Relaxed crystal structures

Co28Al (I-43m), relaxed in r2SCAN:
{"group": "I-43m", "cell": {"a": 8.591}, "sites": [["Co", "8c", 0.1851, 0.1851, 0.1851], ["Co", "24g", 0.091, 0.091, 0.7172], ["Co", "24g", 0.1415, 0.1415, 0.4593], ["Al", "2a", 0, 0, 0]]}
